Relaxed structures from a DFT study of the Ga vacancy at the threading edge (a-type) dislocation in GaN (P63mc)

They can include metastable forms and reference structures, such as a clean host or a free molecule. Learned potentials proposed many of the starting structures, and made any amorphous part.

The defect in the dipole's cell (Ga339N340, charge -2, net moment 1 μB), relaxed in r2SCAN:
679
Lattice="27.1054 0 -0.0001 1.511 27.6512 -0.0001 0 0 10.3674" pbc="T T T"
Ga 19.52 1.55 0.002
Ga 16.189 1.609 0.002
Ga 22.857 1.598 0.002
Ga 26.245 1.748 0.004
Ga 12.822 1.766 0.004
Ga 2.555 1.931 0.004
Ga 9.429 1.944 0.004
Ga 5.997 2.118 0.001
Ga 17.881 4.291 0.002
Ga 21.162 4.278 0.002
Ga 14.592 4.385 0.001
Ga 24.465 4.35 0.001
Ga 0.71 4.506 0
Ga 11.263 4.546 -0.001
Ga 4.122 4.734 0.006
Ga 7.868 4.753 0.007
Ga 19.522 7.013 0.002
Ga 22.72 7.034 0.002
Ga 16.334 7.077 0.001
Ga 25.911 7.144 0.001
Ga 13.167 7.213 0
Ga 1.946 7.353 0.002
Ga 10.043 7.405 0.002
Ga 17.974 9.81 0.002
Ga 21.073 9.774 0.002
Ga 24.165 9.85 0.005
Ga 14.913 9.95 0.003
Ga 27.193 10.047 0.006
Ga 11.898 10.137 0.005
Ga 3.011 10.379 0.003
Ga 8.97 10.421 0.002
Ga 22.578 12.565 0
Ga 25.585 12.768 0.003
Ga 13.508 12.906 0.001
Ga 1.44 13.063 0.005
Ga 10.532 13.131 0.004
Ga 4.45 13.271 0.007
Ga 7.516 13.292 0.006
Ga 26.972 15.775 0.003
Ga 12.092 15.871 0.003
Ga 2.891 15.979 0.008
Ga 9.053 16.02 0.007
Ga 5.969 16.06 0.008
Ga 19.679 18.142 0.032
Ga 25.312 18.482 0.007
Ga 13.726 18.609 -0.001
Ga 1.261 18.687 0.009
Ga 10.637 18.75 0.005
Ga 4.374 18.798 0.009
Ga 7.511 18.818 0.008
Ga 23.17 21.117 0.001
Ga 15.627 21.274 0
Ga 12.362 21.443 0
Ga 2.648 21.489 0.005
Ga 9.127 21.541 0.004
Ga 5.893 21.557 0.005
Ga 17.553 23.87 0.008
Ga 24.526 23.9 0.002
Ga 14.165 24.064 0
Ga 27.94 24.096 0.002
Ga 4.195 24.24 0.003
Ga 10.82 24.221 0.001
Ga 7.511 24.281 0.003
Ga 19.345 26.487 0
Ga 22.713 26.49 0.001
Ga 15.948 26.653 0.005
Ga 26.132 26.656 0.004
Ga 2.439 26.838 0.004
Ga 12.562 26.832 0.003
Ga 5.836 26.99 0.003
Ga 9.18 26.987 0.002
Ga 18.987 21.065 0.072
N 17.975 9.808 1.947
N 21.079 9.77 1.946
N 24.175 9.85 1.948
N 14.904 9.953 1.949
N 27.211 10.055 1.949
N 3.035 10.379 1.932
N 8.941 10.422 1.932
N 5.987 10.654 1.909
N 19.525 12.543 1.931
N 22.581 12.562 1.934
N 16.501 12.7 1.938
N 25.581 12.778 1.943
N 13.508 12.919 1.946
N 1.435 13.072 1.944
N 10.532 13.14 1.944
N 4.437 13.297 1.938
N 7.525 13.318 1.938
N 21.048 15.241 1.902
N 18.049 15.416 1.915
N 24.013 15.48 1.928
N 15.085 15.69 1.938
N 26.968 15.79 1.944
N 12.088 15.884 1.944
N 2.882 15.995 1.947
N 9.057 16.035 1.946
N 5.968 16.072 1.948
N 19.634 18.116 1.911
N 22.439 18.119 1.863
N 16.711 18.445 1.915
N 25.332 18.502 1.943
N 13.696 18.622 1.941
N 1.269 18.698 1.949
N 10.627 18.759 1.949
N 23.242 21.116 1.939
N 18.723 21.172 1.935
N 15.542 21.288 1.94
N 26.521 21.334 1.948
N 19.524 1.533 1.967
N 16.191 1.593 1.969
N 22.86 1.574 1.968
N 26.25 1.722 1.969
N 12.812 1.754 1.968
N 2.56 1.909 1.972
N 9.419 1.928 1.972
N 5.994 2.088 1.979
N 17.882 4.278 1.964
N 21.166 4.263 1.964
N 24.475 4.333 1.965
N 14.584 4.373 1.966
N 0.731 4.492 1.969
N 11.239 4.54 1.969
N 4.168 4.708 1.978
N 7.816 4.729 1.979
N 19.524 7.005 1.957
N 22.736 7.026 1.958
N 16.321 7.072 1.958
N 25.958 7.14 1.96
N 13.118 7.214 1.96
N 2.093 7.361 1.959
N 9.89 7.417 1.959
N 5.21 7.799 1.959
N 6.78 7.81 1.96
N 11.876 10.148 1.95
N 4.377 18.803 1.952
N 7.509 18.822 1.952
N 12.331 21.445 1.952
N 2.661 21.481 1.957
N 9.117 21.537 1.957
N 5.895 21.551 1.958
N 21.046 23.658 1.976
N 17.501 23.912 1.963
N 24.541 23.87 1.969
N 14.139 24.06 1.96
N 27.951 24.074 1.964
N 4.197 24.221 1.964
N 10.809 24.21 1.962
N 7.507 24.268 1.964
N 19.352 26.47 1.972
N 22.718 26.464 1.972
N 26.137 26.627 1.968
N 15.932 26.652 1.967
N 2.442 26.811 1.967
N 12.552 26.817 1.967
N 5.831 26.967 1.97
N 9.179 26.969 1.97
Ga 20.991 17.053 2.541
Ga 18.117 17.287 2.538
Ga 17.16 20.266 2.525
Ga 17.85 0.669 2.594
Ga 21.192 0.665 2.594
Ga 14.469 0.828 2.596
Ga 24.581 0.813 2.596
Ga 0.886 0.995 2.598
Ga 11.086 1.001 2.597
Ga 4.308 1.168 2.595
Ga 7.682 1.17 2.595
Ga 16.217 3.436 2.596
Ga 19.52 3.377 2.595
Ga 22.83 3.418 2.596
Ga 12.879 3.59 2.597
Ga 26.184 3.559 2.597
Ga 2.483 3.748 2.602
Ga 9.499 3.769 2.601
Ga 5.995 3.966 2.602
Ga 17.908 6.121 2.596
Ga 21.135 6.104 2.596
Ga 14.685 6.217 2.596
Ga 24.374 6.173 2.596
Ga 0.529 6.33 2.597
Ga 11.448 6.38 2.596
Ga 3.818 6.532 2.598
Ga 8.175 6.556 2.599
Ga 19.519 8.847 2.596
Ga 16.401 8.917 2.597
Ga 22.65 8.866 2.597
Ga 25.759 8.978 2.601
Ga 13.324 9.06 2.599
Ga 1.699 9.189 2.603
Ga 10.292 9.252 2.602
Ga 4.61 9.557 2.598
Ga 7.378 9.575 2.597
Ga 17.977 11.649 2.591
Ga 21.056 11.606 2.591
Ga 24.134 11.685 2.597
Ga 14.947 11.804 2.594
Ga 27.148 11.902 2.598
Ga 11.95 12.005 2.596
Ga 3.004 12.203 2.599
Ga 8.975 12.247 2.599
Ga 5.987 12.412 2.6
Ga 19.505 14.374 2.577
Ga 22.575 14.385 2.588
Ga 16.508 14.55 2.583
Ga 25.57 14.618 2.593
Ga 13.535 14.777 2.59
Ga 1.428 14.907 2.598
Ga 10.536 14.977 2.596
Ga 4.442 15.105 2.601
Ga 7.508 15.126 2.6
Ga 23.971 17.299 2.595
Ga 15.17 17.551 2.584
Ga 26.909 17.63 2.598
Ga 12.135 17.727 2.591
Ga 2.848 17.82 2.6
Ga 5.95 17.896 2.599
Ga 9.06 17.861 2.597
Ga 22.029 19.786 2.634
Ga 24.993 20.314 2.591
Ga 13.911 20.456 2.575
Ga 28.187 20.521 2.589
Ga 4.297 20.631 2.593
Ga 10.71 20.59 2.589
Ga 7.507 20.652 2.593
Ga 19.165 22.866 2.573
Ga 22.854 22.918 2.602
Ga 15.789 23.1 2.575
Ga 26.301 23.15 2.592
Ga 2.556 23.309 2.592
Ga 12.447 23.273 2.586
Ga 5.865 23.383 2.593
Ga 9.151 23.37 2.591
Ga 21.025 25.535 2.592
Ga 17.596 25.717 2.591
Ga 24.46 25.709 2.591
Ga 14.212 25.888 2.591
Ga 27.88 25.904 2.594
Ga 10.842 26.048 2.592
Ga 4.166 26.059 2.594
Ga 7.508 26.109 2.594
N 17.912 6.125 4.549
N 21.129 6.111 4.549
N 14.708 6.217 4.549
N 24.351 6.178 4.549
N 0.45 6.321 4.547
N 11.531 6.367 4.547
N 3.563 6.491 4.528
N 8.436 6.513 4.529
N 19.516 8.838 4.54
N 16.401 8.902 4.541
N 22.645 8.857 4.541
N 13.338 9.04 4.541
N 25.745 8.964 4.541
N 1.664 9.166 4.538
N 10.331 9.226 4.539
N 4.539 9.54 4.51
N 7.453 9.558 4.511
N 17.967 11.624 4.531
N 21.058 11.586 4.53
N 24.145 11.665 4.535
N 14.932 11.774 4.535
N 27.161 11.877 4.538
N 11.94 11.979 4.54
N 3.004 12.194 4.531
N 8.978 12.237 4.531
N 5.989 12.374 4.52
N 19.499 14.34 4.512
N 22.596 14.356 4.518
N 16.478 14.506 4.522
N 25.598 14.587 4.53
N 13.513 14.745 4.535
N 1.445 14.889 4.537
N 10.521 14.959 4.537
N 4.453 15.084 4.536
N 7.499 15.105 4.536
N 21.064 17 4.459
N 18.023 17.193 4.468
N 24.008 17.267 4.516
N 15.134 17.516 4.53
N 26.93 17.609 4.538
N 12.113 17.708 4.538
N 2.859 17.807 4.542
N 9.047 17.849 4.542
N 5.949 17.886 4.543
N 22.168 19.843 4.455
N 16.99 20.257 4.486
N 25.053 20.324 4.539
N 13.861 20.454 4.538
N 28.215 20.525 4.546
N 4.304 20.636 4.549
N 10.69 20.591 4.546
N 7.502 20.656 4.549
N 19.175 23.005 4.541
N 17.847 0.703 4.562
N 21.197 0.698 4.562
N 14.465 0.864 4.56
N 24.586 0.852 4.559
N 0.889 1.031 4.561
N 11.082 1.033 4.562
N 4.313 1.206 4.566
N 7.674 1.206 4.566
N 19.52 3.397 4.557
N 22.83 3.44 4.557
N 16.216 3.457 4.557
N 12.885 3.608 4.558
N 26.179 3.583 4.558
N 2.471 3.766 4.566
N 9.51 3.783 4.566
N 5.995 4.028 4.579
N 22.878 22.962 4.57
N 15.77 23.145 4.552
N 26.313 23.184 4.559
N 2.562 23.335 4.556
N 12.433 23.299 4.552
N 5.864 23.403 4.555
N 9.143 23.389 4.554
N 21.032 25.578 4.569
N 17.592 25.772 4.559
N 24.471 25.759 4.557
N 14.202 25.929 4.557
N 27.887 25.946 4.558
N 4.172 26.094 4.56
N 7.505 26.136 4.559
N 10.831 26.081 4.559
N 19.911 19.858 5.018
Ga 18.637 21.184 5.045
Ga 4.885 7.717 5.093
Ga 7.111 7.733 5.095
Ga 19.604 18.029 5.08
Ga 19.52 1.55 5.185
Ga 16.189 1.611 5.186
Ga 22.857 1.597 5.186
Ga 26.245 1.75 5.187
Ga 12.819 1.772 5.187
Ga 2.555 1.933 5.188
Ga 9.428 1.946 5.187
Ga 5.996 2.12 5.185
Ga 17.882 4.291 5.185
Ga 21.162 4.278 5.186
Ga 24.464 4.35 5.185
Ga 14.592 4.385 5.184
Ga 0.71 4.506 5.183
Ga 11.262 4.547 5.183
Ga 4.122 4.734 5.19
Ga 7.867 4.754 5.19
Ga 19.522 7.013 5.185
Ga 22.719 7.034 5.186
Ga 16.334 7.076 5.185
Ga 25.911 7.144 5.185
Ga 13.166 7.212 5.183
Ga 1.946 7.352 5.186
Ga 10.043 7.405 5.186
Ga 17.974 9.809 5.185
Ga 21.073 9.773 5.186
Ga 24.165 9.849 5.189
Ga 14.91 9.946 5.186
Ga 27.194 10.046 5.19
Ga 11.897 10.137 5.188
Ga 3.011 10.379 5.186
Ga 8.97 10.421 5.186
Ga 5.99 10.579 5.176
Ga 19.519 12.547 5.18
Ga 22.579 12.563 5.186
Ga 16.494 12.692 5.181
Ga 25.587 12.765 5.187
Ga 13.505 12.904 5.183
Ga 1.441 13.062 5.188
Ga 10.53 13.13 5.188
Ga 4.45 13.271 5.19
Ga 7.515 13.291 5.19
Ga 21.039 15.261 5.173
Ga 18.039 15.415 5.171
Ga 24.018 15.465 5.181
Ga 15.086 15.674 5.174
Ga 26.974 15.773 5.186
Ga 12.086 15.87 5.186
Ga 2.892 15.978 5.191
Ga 9.05 16.019 5.191
Ga 5.969 16.06 5.192
Ga 22.413 18.125 5.182
Ga 16.739 18.431 5.16
Ga 25.323 18.487 5.179
Ga 13.705 18.612 5.18
Ga 1.269 18.688 5.191
Ga 4.377 18.798 5.191
Ga 7.509 18.818 5.191
Ga 10.628 18.75 5.188
Ga 23.311 21.124 5.177
Ga 15.528 21.289 5.172
Ga 26.547 21.344 5.187
Ga 12.33 21.449 5.182
Ga 2.668 21.492 5.187
Ga 9.118 21.542 5.187
Ga 5.897 21.559 5.188
Ga 21.012 23.675 5.191
Ga 17.517 23.922 5.191
Ga 24.538 23.912 5.189
Ga 14.148 24.079 5.181
Ga 27.949 24.106 5.187
Ga 4.199 24.244 5.187
Ga 10.813 24.227 5.184
Ga 7.509 24.284 5.187
Ga 19.344 26.488 5.183
Ga 22.712 26.484 5.183
Ga 15.938 26.669 5.188
Ga 26.134 26.66 5.187
Ga 2.442 26.841 5.188
Ga 12.557 26.838 5.186
Ga 5.836 26.992 5.186
Ga 9.179 26.99 5.186
N 19.577 18.027 7.025
Ga 19.965 19.956 7.043
N 18.524 21.217 7.048
N 17.882 4.279 7.147
N 21.166 4.263 7.147
N 24.474 4.334 7.149
N 14.584 4.373 7.149
N 19.524 7.006 7.141
N 22.735 7.027 7.142
N 16.322 7.073 7.142
N 25.957 7.141 7.144
N 13.118 7.214 7.144
N 2.094 7.36 7.143
N 9.89 7.416 7.143
N 5.211 7.798 7.143
N 6.78 7.81 7.144
N 17.976 9.811 7.13
N 21.079 9.773 7.13
N 24.173 9.852 7.132
N 14.904 9.952 7.134
N 11.876 10.148 7.134
N 27.213 10.052 7.133
N 3.035 10.378 7.116
N 8.941 10.422 7.115
N 5.988 10.653 7.093
N 19.526 12.552 7.114
N 22.578 12.57 7.119
N 16.5 12.698 7.122
N 25.584 12.772 7.126
N 13.508 12.918 7.129
N 1.437 13.069 7.127
N 10.532 13.139 7.127
N 4.438 13.296 7.122
N 7.526 13.317 7.121
N 21.045 15.276 7.091
N 18.042 15.418 7.104
N 24.026 15.467 7.112
N 15.083 15.687 7.119
N 26.975 15.785 7.128
N 12.087 15.883 7.128
N 2.887 15.993 7.13
N 9.057 16.034 7.13
N 5.97 16.071 7.131
N 22.481 18.135 7.094
N 16.703 18.449 7.105
N 25.366 18.502 7.12
N 13.686 18.624 7.124
N 1.286 18.699 7.132
N 4.384 18.803 7.136
N 7.511 18.823 7.136
N 10.624 18.759 7.133
N 23.469 21.167 7.117
N 15.489 21.298 7.129
N 26.589 21.345 7.141
N 12.313 21.449 7.136
N 2.684 21.486 7.141
N 9.114 21.539 7.141
N 5.901 21.553 7.142
N 14.132 24.067 7.143
N 27.961 24.084 7.148
N 4.201 24.225 7.148
N 10.807 24.213 7.146
N 7.508 24.27 7.148
N 19.523 1.533 7.151
N 16.191 1.591 7.152
N 22.86 1.575 7.152
N 26.252 1.726 7.152
N 12.813 1.753 7.153
N 2.561 1.911 7.155
N 9.419 1.928 7.156
N 5.994 2.089 7.162
N 0.732 4.494 7.153
N 11.239 4.539 7.153
N 4.168 4.709 7.162
N 7.816 4.729 7.162
N 21.042 23.64 7.162
N 17.5 23.907 7.152
N 24.565 23.901 7.152
N 19.351 26.466 7.154
N 22.718 26.463 7.154
N 15.933 26.649 7.152
N 26.143 26.637 7.152
N 2.445 26.815 7.151
N 12.551 26.819 7.151
N 5.832 26.969 7.154
N 9.179 26.97 7.154
Ga 21.022 17.094 7.749
Ga 22.094 19.963 7.73
Ga 17.851 0.667 7.778
Ga 21.191 0.665 7.777
Ga 14.47 0.827 7.781
Ga 24.583 0.819 7.78
Ga 0.887 0.998 7.782
Ga 11.086 1.002 7.782
Ga 4.309 1.17 7.779
Ga 7.682 1.171 7.779
Ga 16.217 3.436 7.779
Ga 19.52 3.377 7.779
Ga 22.83 3.419 7.779
Ga 12.88 3.589 7.781
Ga 26.185 3.562 7.781
Ga 2.483 3.75 7.785
Ga 9.499 3.769 7.785
Ga 5.996 3.966 7.786
Ga 17.908 6.121 7.78
Ga 21.135 6.105 7.78
Ga 14.685 6.217 7.78
Ga 24.374 6.174 7.78
Ga 0.529 6.33 7.78
Ga 11.449 6.38 7.78
Ga 3.818 6.532 7.782
Ga 8.176 6.556 7.783
Ga 19.519 8.848 7.78
Ga 16.402 8.918 7.781
Ga 22.649 8.867 7.781
Ga 25.758 8.979 7.784
Ga 13.324 9.06 7.783
Ga 1.7 9.188 7.787
Ga 10.293 9.251 7.786
Ga 4.611 9.556 7.782
Ga 7.379 9.574 7.781
Ga 21.056 11.609 7.775
Ga 17.98 11.652 7.775
Ga 24.131 11.689 7.78
Ga 14.947 11.803 7.779
Ga 27.15 11.899 7.782
Ga 11.95 12.004 7.78
Ga 3.006 12.202 7.783
Ga 8.975 12.246 7.782
Ga 5.988 12.411 7.783
Ga 19.511 14.384 7.761
Ga 22.572 14.398 7.769
Ga 16.503 14.544 7.77
Ga 25.578 14.61 7.777
Ga 13.534 14.775 7.774
Ga 1.434 14.904 7.781
Ga 10.535 14.975 7.78
Ga 4.445 15.103 7.785
Ga 7.509 15.125 7.784
Ga 18.077 17.262 7.767
Ga 24 17.295 7.759
Ga 15.154 17.545 7.763
Ga 26.927 17.626 7.778
Ga 12.129 17.725 7.777
Ga 2.857 17.817 7.783
Ga 5.953 17.894 7.783
Ga 9.059 17.86 7.781
Ga 17.027 20.272 7.783
Ga 25.069 20.317 7.775
Ga 13.875 20.456 7.772
Ga 28.22 20.522 7.779
Ga 4.308 20.631 7.779
Ga 10.7 20.59 7.776
Ga 7.508 20.652 7.779
Ga 19.145 22.872 7.787
Ga 22.897 22.914 7.765
Ga 15.773 23.11 7.763
Ga 26.312 23.156 7.77
Ga 2.561 23.312 7.776
Ga 12.442 23.277 7.772
Ga 5.867 23.385 7.777
Ga 9.15 23.372 7.776
Ga 21.028 25.529 7.77
Ga 17.598 25.716 7.783
Ga 24.467 25.723 7.777
Ga 14.21 25.891 7.778
Ga 27.883 25.91 7.779
Ga 10.841 26.05 7.777
Ga 4.168 26.062 7.778
Ga 7.508 26.11 7.778
N 17.846 0.702 9.745
N 21.198 0.701 9.745
N 24.585 0.849 9.744
N 14.47 0.854 9.744
N 0.888 1.028 9.746
N 11.084 1.028 9.746
N 19.52 3.397 9.74
N 22.831 3.441 9.741
N 16.216 3.456 9.741
N 12.886 3.605 9.742
N 26.179 3.582 9.742
N 2.471 3.764 9.75
N 17.911 6.126 9.733
N 21.129 6.111 9.733
N 14.708 6.217 9.733
N 24.351 6.179 9.733
N 0.45 6.321 9.731
N 11.532 6.367 9.731
N 3.563 6.491 9.712
N 8.436 6.513 9.713
N 19.516 8.838 9.724
N 16.402 8.904 9.724
N 22.646 8.858 9.725
N 13.34 9.043 9.725
N 25.745 8.965 9.725
N 1.664 9.167 9.723
N 10.332 9.226 9.723
N 4.539 9.541 9.694
N 7.453 9.558 9.694
N 17.968 11.626 9.714
N 21.058 11.587 9.714
N 24.145 11.666 9.718
N 14.938 11.782 9.72
N 27.16 11.88 9.723
N 11.943 11.98 9.724
N 3.004 12.195 9.715
N 8.979 12.238 9.715
N 5.989 12.374 9.704
N 19.502 14.339 9.691
N 22.595 14.358 9.698
N 16.498 14.525 9.708
N 25.593 14.594 9.716
N 13.521 14.748 9.719
N 1.443 14.891 9.721
N 10.525 14.961 9.722
N 4.452 15.085 9.72
N 7.501 15.107 9.72
N 21.046 17.001 9.656
N 18.109 17.247 9.689
N 24.002 17.28 9.69
N 15.158 17.516 9.707
N 26.919 17.614 9.723
N 12.126 17.71 9.724
N 2.855 17.809 9.727
N 5.949 17.888 9.727
N 9.052 17.85 9.727
N 21.835 19.87 9.701
N 17.16 20.247 9.729
N 24.933 20.31 9.74
N 13.915 20.453 9.73
N 28.177 20.524 9.738
N 4.293 20.636 9.736
N 10.707 20.591 9.733
N 7.504 20.656 9.734
N 19.234 22.952 9.742
N 22.86 22.957 9.741
N 15.792 23.13 9.731
N 26.297 23.174 9.74
N 2.555 23.332 9.74
N 12.443 23.294 9.736
N 5.863 23.401 9.739
N 9.146 23.387 9.738
N 21.037 25.592 9.747
N 17.606 25.743 9.747
N 24.467 25.753 9.746
N 14.209 25.919 9.742
N 27.883 25.939 9.743
N 4.171 26.091 9.744
N 7.506 26.133 9.743
N 10.834 26.077 9.743
N 4.313 1.204 9.75
N 7.675 1.204 9.75
N 9.511 3.781 9.75
N 5.995 4.027 9.763
N 20.306 19.853 9.76
Ga 4.885 7.717 10.277
Ga 7.111 7.733 10.279
Ga 22.409 18.112 10.321
Ga 5.99 10.579 10.359
Ga 19.519 12.549 10.364
Ga 16.502 12.704 10.365
Ga 21.036 15.263 10.353
Ga 18.067 15.443 10.356
Ga 24.01 15.469 10.362
Ga 15.095 15.677 10.362
Ga 16.767 18.425 10.354
Ga 26.483 21.333 10.365
Ga 21.02 23.698 10.364
